Relaxed point defects in Ti3AlN (Pm-3m)

Each is one defect in a periodic cell, named by the atoms that it adds and removes. Nearby atoms may have rearranged, and its site needn't be the most stable one. Unless it was free, the lattice is the bulk crystal's, which may come from another functional.

One interstitial H atom (Al8HN8Ti24), relaxed in r2SCAN with the lattice free:
41
Lattice="0 8.1344 0 -0.005 0 8.1276 8.4055 8.1344 8.1225" pbc="T T T"
Ti 2.058 8.099 2.235
Ti 2.193 2.274 4.01
Ti 2.193 5.79 4.01
H 2.455 4.032 4.534
Ti 2.043 8.099 5.784
N 2.095 6.066 6.044
N 2.095 10.133 6.044
Ti 4.202 6.159 6.189
Ti 4.202 10.04 6.189
Ti 2.149 4.032 6.35
Ti 6.242 12.167 6.264
Ti 1.996 6.326 8.076
Ti 6.393 6.291 8.07
Al 4.206 8.099 8.094
Ti 1.996 9.873 8.076
Ti 6.393 9.908 8.07
Al 4.219 12.167 8.084
Ti 2.123 4.032 9.847
Ti 6.276 12.167 9.878
Ti 4.192 6.126 9.993
Ti 4.192 10.073 9.993
N 2.086 6.068 10.104
N 2.086 10.131 10.104
N 6.298 10.13 10.097
N 6.298 14.203 10.097
Ti 8.397 10.182 10.23
Ti 8.397 14.151 10.23
Ti 6.324 8.099 10.331
Al 4.197 8.099 12.139
Ti 6.193 10.346 12.133
Al 4.273 12.167 12.063
Al 8.33 12.167 12.113
Ti 6.193 13.988 12.133
Al 8.381 16.234 12.136
Ti 6.335 8.099 13.954
Ti 8.393 10.211 14.05
Ti 8.393 14.122 14.05
N 6.293 10.133 14.163
N 6.293 14.201 14.163
Al 8.385 12.167 16.194
Al 8.385 16.234 16.186

Cu in place of one Ti atom (Al12CuN12Ti35), relaxed in r2SCAN:
60
Lattice="4.1114 8.2228 4.1114 4.1114 4.1114 -8.2228 -8.2228 4.1114 4.1114" pbc="T T T"
N 2.17 6.17 -6.155
Cu 4.111 6.167 -6.167
Ti 2.175 4.122 -6.138
Ti 0.052 6.195 -6.046
Al 0.023 4.136 -4.116
Ti 2.231 6.166 -4.105
Al 0 8.223 -4.111
Al 4.139 8.252 -4.068
Ti 2.167 10.294 -4.084
Ti 6.167 10.279 -4.111
Ti -0.012 6.225 -2.203
Ti -0.052 10.251 -2.176
Ti 2.056 4.111 -2.056
N -2.071 6.183 -2.072
N 2.064 6.174 -2.074
Ti -2.188 8.228 -2.094
Ti 2.097 8.235 -2.065
N -2.17 10.276 -2.068
Ti 2.056 12.334 -2.056
N 2.03 10.285 -2.045
N 6.175 10.291 -2.037
Ti 4.12 10.332 -1.939
Ti -1.967 2.074 0.014
Al -4.07 4.099 0.032
Al -0.023 4.146 -0.048
Ti -6.048 6.147 0.028
Ti -2.056 6.167 0
Ti 1.936 6.187 -0.028
Al -4.088 8.188 0.048
Al -0.041 8.235 -0.032
Al 4.111 8.223 0
Ti -2.145 10.26 -0.014
Ti 1.967 10.282 -0.004
Al -0.045 12.318 -0.028
Ti 1.945 14.374 -0.027
Ti 4.104 10.303 1.946
Ti 1.936 4.101 2.026
N 2.047 6.154 2.037
Ti 2.073 8.224 2.021
N -2.057 10.272 2.049
Ti 2.06 12.345 2.009
Ti -1.923 4.106 2.094
N -6.175 6.16 2.074
N -2.04 6.151 2.072
Ti 0.005 6.224 2.057
Ti -2.06 8.212 2.103
Ti 0 10.279 2.056
N 2.057 10.285 2.063
Ti -2.073 12.333 2.091
Ti -0.005 14.333 2.054
Ti -4.099 6.11 2.203
Ti -4.104 10.254 2.166
Ti -6.342 6.168 4.105
Al -4.134 8.199 4.116
Al 0.045 8.239 4.14
Al 4.084 8.194 4.068
Ti -1.967 10.275 4.116
Ti -4.12 10.225 6.051
N -2.03 10.272 6.156
Ti -2.097 12.322 6.176

Cu in place of one Al atom (Al11CuN12Ti36), relaxed in r2SCAN:
60
Lattice="4.1114 8.2228 4.1114 4.1114 4.1114 -8.2228 -8.2228 4.1114 4.1114" pbc="T T T"
Ti 2.077 4.114 -6.166
N 2.073 6.159 -6.173
Ti 4.109 6.157 -6.221
Ti 0.018 6.174 -6.056
Al 0.014 4.115 -4.099
Ti 2.168 6.16 -4.098
Al 0.002 8.221 -4.1
Al 4.135 8.224 -4.106
Ti 2.166 10.284 -4.096
Ti 6.126 10.276 -4.117
N -2.071 6.18 -2.074
Ti -0.003 6.167 -2.113
N 2.064 6.171 -2.052
Ti -2.085 8.222 -2.087
Ti 2.087 8.225 -2.056
N -2.07 10.267 -2.073
Ti -0.004 10.275 -2.11
N 2.064 10.279 -2.053
N 6.183 10.291 -2.063
Ti 2.088 4.114 -2.031
Ti 2.078 12.337 -2.039
Ti 4.131 10.281 -1.947
Al -4.095 4.115 0.012
Al -0.019 4.109 -0.022
Ti -6.053 6.175 0.015
Ti -2.105 6.166 -0.006
Ti 2.003 6.184 -0.004
Al -4.096 8.221 0.001
Al -0.018 8.225 -0.02
Al 4.127 8.229 0.024
Ti -2.101 10.275 -0.007
Ti 2.004 10.27 -0.006
Al -0.02 12.342 -0.023
Ti 2.001 14.401 -0.008
Ti 2.019 4.114 2.016
Ti -0.001 6.183 2.006
Ti -0.003 10.272 2.007
Ti 4.108 10.293 2.004
Ti 2.018 12.337 2.014
Ti -0.005 14.4 2.002
Ti -6.164 4.114 2.072
Ti -2.027 4.114 2.088
N -6.171 6.159 2.07
N -2.049 6.171 2.062
N 2.063 6.183 2.06
Ti -2.05 8.225 2.086
Ti 2.055 8.229 2.054
N -2.05 10.28 2.061
N 2.062 10.271 2.06
Ti -2.036 12.337 2.077
Ti -4.096 6.162 2.166
Ti -4.094 10.282 2.163
Ti -6.224 6.156 4.105
Al -4.104 8.224 4.131
Al 0.028 8.229 4.126
Cu 4.102 8.225 4.099
Ti -1.945 10.281 4.129
Ti 2.012 10.294 4.107
Ti -4.116 10.277 6.12
N -2.06 10.292 6.18

Cu in place of one N atom (Al12CuN11Ti36), relaxed in r2SCAN:
60
Lattice="4.1114 8.2228 4.1114 4.1114 4.1114 -8.2228 -8.2228 4.1114 4.1114" pbc="T T T"
Ti 3.991 6.146 -6.333
Ti 2.09 4.109 -6.177
N 2.007 6.173 -6.151
Ti 0.008 6.183 -5.977
Al 0.043 4.119 -4.091
Ti 2.224 6.146 -4.092
Al 0.015 8.229 -4.077
Al 4.189 8.191 -4.132
Ti 2.317 10.259 -4.122
Ti 6.061 10.276 -4.131
Ti 0.283 10.236 -2.252
Ti 0 6.193 -2.18
Ti -2.227 8.046 -2.23
N -2.055 6.078 -2.058
N 2.066 6.172 -2.057
Ti 2.2 8.215 -2.077
N 2.233 10.275 -2.062
N 6.222 10.274 -2.066
Ti 2.157 12.334 -2.077
Ti 2.065 4.122 -2.011
Cu -1.899 10.31 -1.902
Ti 4.223 10.3 -1.897
Al -0.107 8.346 -0.109
Al -0.128 12.201 -0.131
Al -4.088 4.119 0.041
Al -0.046 4.144 -0.049
Ti -5.974 6.183 0.005
Ti -2.177 6.192 -0.003
Ti 1.942 6.309 -0.034
Al -4.075 8.229 0.012
Al 4.134 8.241 0.041
Ti 2.054 10.293 -0.013
Ti 1.949 14.259 -0.011
Ti -2.25 10.236 0.28
Ti 1.881 4.319 1.878
Ti -0.031 6.309 1.939
Ti -0.009 14.259 1.947
N -6.149 6.173 2.004
N 2.036 6.285 2.033
Ti 2.037 8.287 2.034
N 2.044 10.291 2.041
Ti 4.103 10.302 1.956
Ti 2.033 12.297 2.031
Ti -6.174 4.109 2.087
Ti -2.009 4.122 2.063
N -2.054 6.172 2.063
Ti -0.01 10.292 2.051
Ti -4.089 6.145 2.222
Ti -2.075 8.216 2.197
N -2.059 10.275 2.23
Ti -2.074 12.334 2.155
Ti -4.119 10.259 2.315
Ti -6.33 6.145 3.989
Al 0.044 8.241 4.131
Al 4.064 8.201 4.061
Ti 1.959 10.301 4.101
Al -4.129 8.191 4.187
Ti -1.894 10.299 4.22
Ti -4.129 10.276 6.059
N -2.063 10.274 6.22
